Relaxed structures: F-43m ZnSe(100) on I-42m Ag2ZnSnS4(001)

2 cells of ZnSe(100) on 1 of Ag2ZnSnS4(001), with [001] along [100]; the film is strained by −3.4% and −3.4% in the plane and +4.0% along its normal. The learned potential PET-MAD placed the film on the substrate, for up to three pairs of terminations. DFT then relaxed up to 6 Å on each side of the interface, with the rest of the substrate held and the rest of the film rigid, and the same atoms of each slab alone.

The interface (8 Ag, 16 S, 14 Se, 4 Sn and 18 Zn atoms), relaxed in r2SCAN+rVV10:
60
Lattice="5.4507 0 0 0 5.4507 0 0 0 56" pbc="T T F"
Ag 2.716 0.005 6.83
S 1.13 1.625 7.241
S 4.308 3.839 7.237
Zn 2.724 2.728 8.628
Sn 5.448 0.004 8.687
S 4.025 1.396 10.077
S 1.421 4.066 10.076
Ag 2.725 0 11.718
Ag 0 2.725 11.718
S 1.328 1.328 13.357
S 4.122 4.122 13.357
Zn 0 0 14.756
Sn 2.725 2.725 14.756
S 4.122 1.328 16.154
S 1.328 4.122 16.154
Ag 2.725 0 17.794
Ag 0 2.725 17.794
S 1.397 1.397 19.433
S 4.054 4.054 19.433
Sn 0 0 20.832
Zn 2.725 2.725 20.832
S 4.054 1.397 22.23
S 1.397 4.054 22.23
Ag 2.725 0 23.869
Ag 0 2.725 23.869
S 1.298 1.33 25.517
S 4.129 4.092 25.517
Sn 2.715 2.708 26.918
Zn 5.441 5.433 26.918
S 4.023 1.215 28.318
S 1.406 4.199 28.318
Ag 5.448 2.698 29.713
Zn 2.717 5.428 29.965
Se 1.37 1.317 31.36
Se 4.067 4.084 31.355
Zn 2.72 2.702 32.814
Zn 5.442 5.424 32.822
Se 4.087 1.346 34.285
Se 1.349 4.053 34.285
Zn 2.719 5.424 35.743
Zn 5.445 2.698 35.758
Se 1.356 1.335 37.216
Se 4.081 4.06 37.216
Zn 2.719 2.697 38.683
Zn 5.444 5.423 38.683
Se 4.081 1.335 40.15
Se 1.356 4.06 40.15
Zn 5.444 2.697 41.617
Zn 2.719 5.423 41.617
Se 1.356 1.335 43.084
Se 4.081 4.06 43.084
Zn 2.719 2.697 44.551
Zn 5.444 5.423 44.551
Se 4.089 1.323 46.016
Se 1.346 4.068 46.016
Zn 5.442 2.697 47.496
Zn 2.716 5.422 47.498
Se 1.564 1.543 49.014
Se 3.876 3.853 49.013
Zn 5.444 5.425 49.17

The strained slab of F-43m ZnSe(100) alone (14 Se and 14 Zn atoms), relaxed in r2SCAN+rVV10:
28
Lattice="5.4507 0 0 0 5.4507 0 0 0 32" pbc="T T F"
Zn 2.716 5.423 6.984
Se 1.147 1.541 7.14
Se 4.285 3.85 7.137
Zn 2.719 2.693 8.655
Zn 5.444 5.417 8.653
Se 4.068 1.316 10.137
Se 1.369 4.069 10.138
Zn 5.445 2.691 11.586
Zn 2.72 5.417 11.61
Se 1.354 1.327 13.061
Se 4.08 4.053 13.061
Zn 2.717 2.69 14.528
Zn 5.443 5.415 14.528
Se 4.08 1.327 15.995
Se 1.354 4.053 15.995
Zn 5.443 2.69 17.463
Zn 2.717 5.415 17.463
Se 1.354 1.327 18.93
Se 4.08 4.053 18.93
Zn 2.717 2.69 20.397
Zn 5.443 5.415 20.397
Se 4.088 1.316 21.861
Se 1.344 4.061 21.861
Zn 5.441 2.689 23.342
Zn 2.715 5.414 23.343
Se 1.562 1.535 24.86
Se 3.875 3.846 24.859
Zn 5.443 5.418 25.016

The interface (8 Ag, 16 S, 14 Se, 4 Sn and 18 Zn atoms), relaxed in r2SCAN+rVV10:
60
Lattice="5.4507 0 0 0 5.4507 0 0 0 60.48" pbc="T T F"
Ag 2.716 0.005 7.613
S 1.13 1.625 8.025
S 4.308 3.839 8.02
Zn 2.724 2.728 9.412
Sn 5.448 0.004 9.47
S 4.025 1.396 10.86
S 1.421 4.066 10.859
Ag 2.725 0 12.501
Ag 0 2.725 12.501
S 1.328 1.328 14.14
S 4.122 4.122 14.14
Zn 0 0 15.539
Sn 2.725 2.725 15.539
S 4.122 1.328 16.938
S 1.328 4.122 16.938
Ag 2.725 0 18.577
Ag 0 2.725 18.577
S 1.397 1.397 20.216
S 4.054 4.054 20.216
Sn 0 0 21.615
Zn 2.725 2.725 21.615
S 4.054 1.397 23.014
S 1.397 4.054 23.014
Ag 2.725 0 24.653
Ag 0 2.725 24.653
S 1.306 1.326 26.308
S 4.137 4.109 26.291
Sn 2.734 2.723 27.688
Zn 5.436 5.43 27.733
S 3.913 1.151 29.114
S 1.473 4.232 29.114
Ag 0.301 2.357 30.104
Se 1.672 0.878 31.863
Zn 0.339 0.132 33.591
Zn 2.41 2.201 33.599
Se 4.134 1.153 35.001
Se 1.379 3.855 35
Zn 0.054 2.481 36.504
Zn 2.813 5.171 36.458
Se 1.437 1.095 37.935
Se 4.147 3.836 37.959
Zn 2.789 2.469 39.414
Zn 0.064 5.194 39.414
Se 4.152 1.106 40.881
Se 1.426 3.831 40.881
Zn 0.064 2.469 42.348
Zn 2.789 5.194 42.348
Se 1.426 1.106 43.815
Se 4.152 3.831 43.815
Zn 2.789 2.469 45.282
Zn 0.064 5.194 45.282
Se 4.152 1.106 46.75
Se 1.426 3.831 46.75
Zn 0.075 2.482 48.212
Zn 2.775 5.182 48.213
Se 1.425 1.107 49.692
Se 4.153 3.833 49.693
Zn 5.195 0.067 51.089
Zn 3.112 2.149 51.086
Se 4.147 1.101 52.835

The strained slab of F-43m ZnSe(100) alone (14 Se and 14 Zn atoms), relaxed in r2SCAN+rVV10:
28
Lattice="5.4507 0 0 0 5.4507 0 0 0 34.56" pbc="T T F"
Se 1.425 1.095 6.772
Zn 0.401 0.068 8.539
Zn 2.451 2.118 8.541
Se 4.151 1.091 9.941
Se 1.424 3.818 9.941
Zn 0.044 2.473 11.417
Zn 2.807 5.16 11.417
Se 1.424 1.089 12.866
Se 4.15 3.815 12.894
Zn 2.787 2.451 14.344
Zn 0.062 5.177 14.344
Se 4.15 1.089 15.811
Se 1.425 3.814 15.811
Zn 0.062 2.451 17.278
Zn 2.787 5.177 17.278
Se 1.425 1.089 18.745
Se 4.15 3.814 18.745
Zn 2.787 2.451 20.212
Zn 0.062 5.177 20.212
Se 4.15 1.089 21.68
Se 1.425 3.814 21.68
Zn 0.073 2.465 23.142
Zn 2.773 5.165 23.143
Se 1.424 1.089 24.622
Se 4.152 3.816 24.623
Zn 5.194 0.05 26.019
Zn 3.111 2.132 26.016
Se 4.146 1.084 27.765
